Relaxed structures from a DFT study of the reaction GeH4(g) + H* → GeH3* + H2(g) (exchange with a surface group; the molecule's Ge atom gives one of its own H atoms to the leaving group, and takes the surface's) at a surface Si atom on H-covered Si0.75Ge0.25(001)-2×1, strained to the lattice of Si (−1.0%)

They can include metastable forms and reference structures, such as a clean host or a free molecule. Learned potentials proposed many of the starting structures, and made any amorphous part.

A slab (Ge28H52Si85), relaxed in r2SCAN+rVV10 with the first 64 atoms held:
165
Lattice="15.3748 0 0 0 15.3748 0 0 0 30" pbc="T T F"
H 1.922 0.796 6.033
H 5.766 0.796 6.033
H 9.609 0.796 6.033
H 13.453 0.758 6
H 1.922 3.047 6.033
H 5.766 3.047 6.033
H 9.609 3.047 6.033
H 13.453 3.085 6
H 1.922 4.64 6.033
H 5.766 4.64 6.033
H 9.609 4.602 6
H 13.453 4.602 6
H 1.922 6.891 6.033
H 5.766 6.891 6.033
H 9.609 6.929 6
H 13.453 6.929 6
H 1.922 8.446 6
H 5.766 8.483 6.033
H 9.609 8.483 6.033
H 13.453 8.483 6.033
H 5.766 10.735 6.033
H 9.609 10.735 6.033
H 13.453 10.735 6.033
H 1.922 10.773 6
H 1.922 12.327 6.033
H 5.766 12.327 6.033
H 9.609 12.327 6.033
H 13.453 12.327 6.033
H 1.922 14.579 6.033
H 5.766 14.579 6.033
H 9.609 14.579 6.033
H 13.453 14.579 6.033
Si 1.922 1.922 7.009
Si 5.766 1.922 7.009
Si 9.609 1.922 7.009
Ge 13.453 1.922 7.009
Si 1.922 5.766 7.009
Si 5.766 5.766 7.009
Ge 9.609 5.766 7.009
Ge 13.453 5.766 7.009
Ge 1.922 9.609 7.009
Si 5.766 9.609 7.009
Si 9.609 9.609 7.009
Si 13.453 9.609 7.009
Si 1.922 13.453 7.009
Si 5.766 13.453 7.009
Si 9.609 13.453 7.009
Si 13.453 13.453 7.009
Si 0 1.922 8.391
Ge 3.844 1.922 8.391
Si 7.687 1.922 8.391
Si 11.531 1.922 8.391
Ge 0 5.766 8.391
Si 3.844 5.766 8.391
Si 7.687 5.766 8.391
Si 11.531 5.766 8.391
Si 0 9.609 8.391
Si 3.844 9.609 8.391
Si 7.687 9.609 8.391
Si 11.531 9.609 8.391
Ge 0 13.453 8.391
Ge 3.844 13.453 8.391
Si 7.687 13.453 8.391
Si 11.531 13.453 8.391
Si 7.633 3.847 9.74
Si 11.576 3.843 9.738
Si 7.68 11.529 9.743
Si 11.544 11.531 9.741
Si 7.657 0 9.76
Ge 11.563 -0.001 9.793
Si 15.347 0.026 9.777
Si 15.346 3.818 9.774
Si 3.859 3.868 9.77
Si 0.006 7.714 9.764
Si 3.866 7.69 9.753
Ge 7.651 7.686 9.794
Ge 11.545 7.689 9.78
Si 3.857 11.507 9.764
Si 15.372 11.505 9.764
Ge 3.874 15.371 9.842
Si 9.612 11.528 11.048
Si 1.883 0.008 11.105
Si 1.914 3.844 11.061
Ge 9.604 3.846 11.06
Si 1.934 7.693 11.063
Si 9.607 7.694 11.124
Si 1.928 11.521 11.067
Si 9.577 15.372 11.083
Si 13.484 0.009 11.239
Si 5.755 3.849 11.182
Si 13.447 3.807 11.193
Si 5.724 7.69 11.215
Ge 13.496 7.713 11.243
Ge 5.774 11.548 11.217
Ge 13.457 11.535 11.213
Si 5.809 15.353 11.247
Si 1.909 1.938 12.4
Si 9.606 1.904 12.411
Si 1.904 5.765 12.382
Si 9.626 5.777 12.428
Si 1.926 9.606 12.401
Si 9.624 9.628 12.408
Si 1.919 13.445 12.392
Si 9.594 13.443 12.375
Ge 5.738 1.934 12.638
Si 13.421 1.921 12.625
Ge 5.731 5.763 12.642
Si 13.493 13.477 12.629
Ge 13.461 5.72 12.659
Ge 5.77 9.584 12.691
Si 13.462 9.631 12.682
Si 5.785 13.468 12.669
Ge 0.07 1.938 13.926
Si 11.418 1.92 13.89
Si 3.694 1.952 13.903
Si 0.13 5.761 13.911
Si 3.684 5.762 13.902
Si 11.421 5.761 13.924
Si 0.113 9.615 13.898
Si 3.706 9.581 13.932
Si 7.84 9.618 13.934
Si 11.438 9.614 13.903
Si 0.115 13.442 13.895
Si 7.814 13.436 13.901
Si 3.739 13.459 13.872
Ge 11.448 13.457 13.89
Ge 7.795 1.901 13.959
Ge 7.803 5.799 13.96
Si 10.825 0.018 15.141
Si 10.883 3.835 15.148
Si 3.119 3.856 15.143
Si 0.687 7.691 15.124
Si 3.086 7.668 15.137
Si 10.865 7.696 15.136
Si 0.683 11.531 15.132
Si 8.425 11.539 15.14
Si 10.827 11.515 15.141
Si 0.686 15.346 15.141
Ge 3.125 0.002 15.154
Si 0.722 3.874 15.171
Si 8.468 7.737 15.177
Ge 3.125 11.541 15.161
Si 8.426 15.32 15.161
Ge 8.45 3.845 15.252
H 11.387 0.014 16.524
H 11.484 3.812 16.515
H 3.694 3.859 16.521
H 3.606 7.634 16.535
H 0.134 7.688 16.51
H 11.429 7.71 16.518
H 5.753 9.538 16.511
H 0.127 11.532 16.517
H 11.377 11.531 16.529
H 7.887 11.56 16.532
H 0.139 15.33 16.529
H 0.174 3.891 16.559
H 7.967 7.735 16.582
H 3.678 11.581 16.591
H 7.89 15.293 16.554
H 3.697 15.367 16.578
H 7.908 3.845 16.689
Ge 5.746 9.23 18.004
H 5.791 7.725 18.208
H 4.474 9.787 18.624
H 6.965 9.87 18.65

A slab (Ge28H52Si85), relaxed in r2SCAN+rVV10 with the first 64 atoms held:
165
Lattice="15.3748 0 0 0 15.3748 0 0 0 30" pbc="T T F"
H 1.922 0.796 6.033
H 5.766 0.796 6.033
H 9.609 0.796 6.033
H 13.453 0.758 6
H 1.922 3.047 6.033
H 5.766 3.047 6.033
H 9.609 3.047 6.033
H 13.453 3.085 6
H 1.922 4.64 6.033
H 5.766 4.64 6.033
H 9.609 4.602 6
H 13.453 4.602 6
H 1.922 6.891 6.033
H 5.766 6.891 6.033
H 9.609 6.929 6
H 13.453 6.929 6
H 1.922 8.446 6
H 5.766 8.483 6.033
H 9.609 8.483 6.033
H 13.453 8.483 6.033
H 5.766 10.735 6.033
H 9.609 10.735 6.033
H 13.453 10.735 6.033
H 1.922 10.773 6
H 1.922 12.327 6.033
H 5.766 12.327 6.033
H 9.609 12.327 6.033
H 13.453 12.327 6.033
H 1.922 14.579 6.033
H 5.766 14.579 6.033
H 9.609 14.579 6.033
H 13.453 14.579 6.033
Si 1.922 1.922 7.009
Si 5.766 1.922 7.009
Si 9.609 1.922 7.009
Ge 13.453 1.922 7.009
Si 1.922 5.766 7.009
Si 5.766 5.766 7.009
Ge 9.609 5.766 7.009
Ge 13.453 5.766 7.009
Ge 1.922 9.609 7.009
Si 5.766 9.609 7.009
Si 9.609 9.609 7.009
Si 13.453 9.609 7.009
Si 1.922 13.453 7.009
Si 5.766 13.453 7.009
Si 9.609 13.453 7.009
Si 13.453 13.453 7.009
Si 0 1.922 8.391
Ge 3.844 1.922 8.391
Si 7.687 1.922 8.391
Si 11.531 1.922 8.391
Ge 0 5.766 8.391
Si 3.844 5.766 8.391
Si 7.687 5.766 8.391
Si 11.531 5.766 8.391
Si 0 9.609 8.391
Si 3.844 9.609 8.391
Si 7.687 9.609 8.391
Si 11.531 9.609 8.391
Ge 0 13.453 8.391
Ge 3.844 13.453 8.391
Si 7.687 13.453 8.391
Si 11.531 13.453 8.391
Si 7.634 3.847 9.741
Si 11.577 3.844 9.74
Si 7.681 11.53 9.74
Si 11.546 11.531 9.741
Si 7.658 0 9.759
Si 15.347 0.025 9.778
Si 15.345 3.819 9.776
Si 3.859 3.869 9.77
Si 0.005 7.713 9.764
Si 3.865 7.689 9.752
Ge 7.652 7.685 9.794
Ge 11.546 7.688 9.78
Si 3.856 11.508 9.762
Si 15.371 11.506 9.764
Ge 3.873 15.371 9.842
Ge 11.564 15.373 9.793
Si 9.613 11.531 11.044
Si 1.883 0.007 11.106
Si 1.915 3.844 11.062
Ge 9.605 3.849 11.064
Si 1.933 7.691 11.062
Si 9.608 7.691 11.126
Si 1.927 11.522 11.066
Si 9.578 15.372 11.081
Si 13.485 0.009 11.24
Si 5.756 3.85 11.182
Si 13.446 3.81 11.198
Si 5.725 7.687 11.212
Ge 13.495 7.712 11.247
Ge 13.457 11.534 11.216
Ge 5.774 11.551 11.211
Si 5.808 15.353 11.245
Si 1.909 1.938 12.4
Si 9.606 1.903 12.408
Si 1.906 5.765 12.384
Si 9.626 5.778 12.44
Si 1.923 9.605 12.396
Si 9.625 9.631 12.398
Si 1.921 13.444 12.394
Si 9.595 13.443 12.376
Ge 5.738 1.933 12.636
Si 13.422 1.921 12.626
Ge 5.734 5.761 12.644
Si 13.494 13.476 12.633
Ge 13.459 5.723 12.671
Ge 5.769 9.586 12.677
Si 13.463 9.63 12.686
Si 5.785 13.469 12.667
Ge 0.071 1.938 13.927
Si 11.417 1.92 13.888
Si 3.695 1.952 13.903
Si 0.135 5.764 13.918
Si 3.687 5.763 13.904
Si 11.418 5.765 13.943
Si 0.117 9.613 13.902
Si 3.707 9.581 13.916
Si 7.838 9.62 13.916
Si 11.432 9.616 13.898
Si 0.117 13.44 13.898
Si 7.814 13.435 13.901
Si 3.742 13.457 13.874
Ge 11.447 13.456 13.893
Ge 7.795 1.9 13.954
Ge 7.801 5.8 13.972
Si 10.824 0.019 15.14
Si 3.122 3.856 15.144
Si 0.703 7.694 15.131
Si 3.105 7.674 15.138
Si 10.85 7.71 15.143
Si 0.692 11.529 15.135
Si 8.418 11.534 15.135
Si 10.821 11.513 15.141
Si 0.688 15.346 15.142
Ge 3.127 0.002 15.154
Si 10.882 3.829 15.156
Si 0.725 3.873 15.173
Si 8.447 7.751 15.183
Ge 3.134 11.534 15.158
Si 8.425 15.321 15.159
Ge 8.447 3.838 15.258
H 11.384 0.017 16.524
H 11.491 3.785 16.518
H 3.697 3.856 16.522
H 0.147 7.693 16.517
H 3.654 7.664 16.527
H 11.431 7.754 16.518
H 0.138 11.528 16.52
H 7.87 11.539 16.524
H 11.369 11.523 16.529
H 0.142 15.331 16.531
H 0.179 3.887 16.562
H 7.906 7.786 16.573
H 3.699 11.553 16.585
H 7.887 15.296 16.551
H 3.699 15.369 16.579
H 7.896 3.816 16.691
H 9.705 5.682 17.513
Ge 10.107 6.175 18.895
H 11.623 6.16 19.01
H 9.59 7.592 19.086
H 9.502 5.259 19.948

A slab (Ge28H50Si85), relaxed in r2SCAN+rVV10 with the first 64 atoms held:
163
Lattice="15.3748 0 0 0 15.3748 0 0 0 30" pbc="T T F"
H 1.922 0.796 6.033
H 5.766 0.796 6.033
H 9.609 0.796 6.033
H 13.453 0.758 6
H 1.922 3.047 6.033
H 5.766 3.047 6.033
H 9.609 3.047 6.033
H 13.453 3.085 6
H 1.922 4.64 6.033
H 5.766 4.64 6.033
H 9.609 4.602 6
H 13.453 4.602 6
H 1.922 6.891 6.033
H 5.766 6.891 6.033
H 9.609 6.929 6
H 13.453 6.929 6
H 1.922 8.446 6
H 5.766 8.483 6.033
H 9.609 8.483 6.033
H 13.453 8.483 6.033
H 5.766 10.735 6.033
H 9.609 10.735 6.033
H 13.453 10.735 6.033
H 1.922 10.773 6
H 1.922 12.327 6.033
H 5.766 12.327 6.033
H 9.609 12.327 6.033
H 13.453 12.327 6.033
H 1.922 14.579 6.033
H 5.766 14.579 6.033
H 9.609 14.579 6.033
H 13.453 14.579 6.033
Si 1.922 1.922 7.009
Si 5.766 1.922 7.009
Si 9.609 1.922 7.009
Ge 13.453 1.922 7.009
Si 1.922 5.766 7.009
Si 5.766 5.766 7.009
Ge 9.609 5.766 7.009
Ge 13.453 5.766 7.009
Ge 1.922 9.609 7.009
Si 5.766 9.609 7.009
Si 9.609 9.609 7.009
Si 13.453 9.609 7.009
Si 1.922 13.453 7.009
Si 5.766 13.453 7.009
Si 9.609 13.453 7.009
Si 13.453 13.453 7.009
Si 0 1.922 8.391
Ge 3.844 1.922 8.391
Si 7.687 1.922 8.391
Si 11.531 1.922 8.391
Ge 0 5.766 8.391
Si 3.844 5.766 8.391
Si 7.687 5.766 8.391
Si 11.531 5.766 8.391
Si 0 9.609 8.391
Si 3.844 9.609 8.391
Si 7.687 9.609 8.391
Si 11.531 9.609 8.391
Ge 0 13.453 8.391
Ge 3.844 13.453 8.391
Si 7.687 13.453 8.391
Si 11.531 13.453 8.391
Si 7.633 3.847 9.741
Si 11.577 3.843 9.739
Si 7.682 11.53 9.741
Si 11.548 11.532 9.74
Si 7.658 0 9.76
Ge 11.563 -0.002 9.794
Si 15.346 0.025 9.779
Si 15.345 3.818 9.776
Si 3.858 3.868 9.77
Si 0.005 7.714 9.764
Si 3.864 7.689 9.752
Ge 7.651 7.686 9.793
Ge 11.546 7.688 9.779
Si 3.856 11.508 9.763
Si 15.371 11.505 9.765
Ge 3.873 15.371 9.842
Si 9.615 11.532 11.043
Si 1.883 0.007 11.107
Si 1.914 3.844 11.063
Ge 9.604 3.846 11.061
Si 1.933 7.691 11.063
Si 9.607 7.693 11.123
Si 1.928 11.521 11.067
Si 9.577 15.372 11.084
Si 13.484 0.009 11.242
Si 5.755 3.848 11.181
Si 13.446 3.808 11.197
Si 5.723 7.688 11.211
Ge 13.495 7.713 11.247
Ge 13.457 11.534 11.217
Ge 5.774 11.55 11.213
Si 5.808 15.354 11.245
Si 1.909 1.938 12.401
Si 9.606 1.904 12.412
Si 1.904 5.765 12.385
Si 9.624 5.777 12.43
Si 1.924 9.605 12.398
Si 9.63 9.631 12.397
Si 1.921 13.443 12.395
Si 9.594 13.442 12.377
Ge 5.738 1.933 12.637
Si 13.42 1.921 12.628
Ge 5.728 5.761 12.64
Si 13.492 13.475 12.634
Ge 13.459 5.722 12.666
Ge 5.769 9.584 12.679
Si 13.461 9.629 12.688
Si 5.784 13.469 12.668
Ge 0.071 1.938 13.928
Si 11.417 1.921 13.893
Si 3.694 1.952 13.904
Si 0.132 5.763 13.917
Si 3.685 5.763 13.904
Si 11.415 5.763 13.931
Si 0.116 9.613 13.902
Si 3.708 9.58 13.922
Si 7.843 9.618 13.909
Si 11.432 9.613 13.906
Si 0.117 13.44 13.899
Si 7.812 13.434 13.901
Si 3.742 13.457 13.875
Ge 11.446 13.455 13.895
Ge 7.794 1.901 13.957
Ge 7.798 5.799 13.959
Si 10.822 0.018 15.143
Si 3.121 3.856 15.145
Si 0.698 7.693 15.129
Si 3.1 7.672 15.141
Si 10.842 7.698 15.139
Si 0.691 11.528 15.135
Si 8.415 11.531 15.135
Si 10.818 11.513 15.145
Si 0.687 15.346 15.142
Ge 3.127 0.002 15.155
Si 10.878 3.835 15.152
Si 0.724 3.873 15.174
Si 8.441 7.747 15.183
Ge 3.134 11.534 15.16
Si 8.423 15.32 15.161
Ge 8.444 3.844 15.254
H 11.382 0.014 16.526
H 11.476 3.812 16.52
H 3.7 3.86 16.522
H 0.143 7.692 16.515
H 3.641 7.657 16.532
H 11.4 7.716 16.524
H 0.137 11.528 16.521
H 7.863 11.533 16.522
H 11.363 11.525 16.534
H 0.141 15.331 16.531
H 0.177 3.888 16.562
H 3.697 11.557 16.588
H 7.887 15.294 16.553
H 3.699 15.369 16.58
H 7.902 3.832 16.69
Ge 7.582 7.849 17.391
H 6.142 8.358 17.372
H 7.6 6.47 18.046
H 8.417 8.8 18.245
